Relaxed crystal structures

Zr2MoO6 (P-1), relaxed in r2SCAN+U:
{"group": "P-1", "cell": {"a": 3.333, "b": 4.072, "c": 7.944, "alpha": 75.59, "beta": 78.69, "gamma": 89.79}, "sites": [["Zr", "2i", 0.3229, 0.3294, 0.3435], ["Mo", "1a", 0, 0, 0], ["O", "2i", 0.1163, 0.7931, 0.791], ["O", "2i", 0.2657, 0.7552, 0.4648], ["O", "2i", 0.4239, 0.7324, 0.1171]]}

MoO (P-4m2), relaxed in r2SCAN+U:
{"group": "P-4m2", "cell": {"a": 4.23, "c": 4.271}, "sites": [["Mo", "1a", 0, 0, 0], ["Mo", "2g", 0, 0.5, 0.4661], ["O", "1c", 0.5, 0.5, 0.5], ["O", "2g", 0, 0.5, 0.9694]]}

V3MoO6 (Ia-3), relaxed in r2SCAN+U:
{"group": "Ia-3", "cell": {"a": 9.552}, "sites": [["Mo", "8b", 0.25, 0.25, 0.25], ["V", "24d", 0.4726, 0, 0.25], ["O", "48e", 0.3973, 0.1465, 0.3796]]}

IrMoO6 (Pn-3), relaxed in r2SCAN+U:
{"group": "Pn-3", "origin": 2, "cell": {"a": 7.377}, "sites": [["Ir", "4b", 0, 0, 0], ["Mo", "4c", 0.5, 0.5, 0.5], ["O", "24h", 0.2494, 0.9651, 0.0401]]}

GaMo3O6 (Ia-3), relaxed in r2SCAN+U:
{"group": "Ia-3", "cell": {"a": 9.8}, "sites": [["Ga", "8b", 0.25, 0.25, 0.25], ["Mo", "24d", 0.4605, 0, 0.25], ["O", "48e", 0.3832, 0.164, 0.38]]}
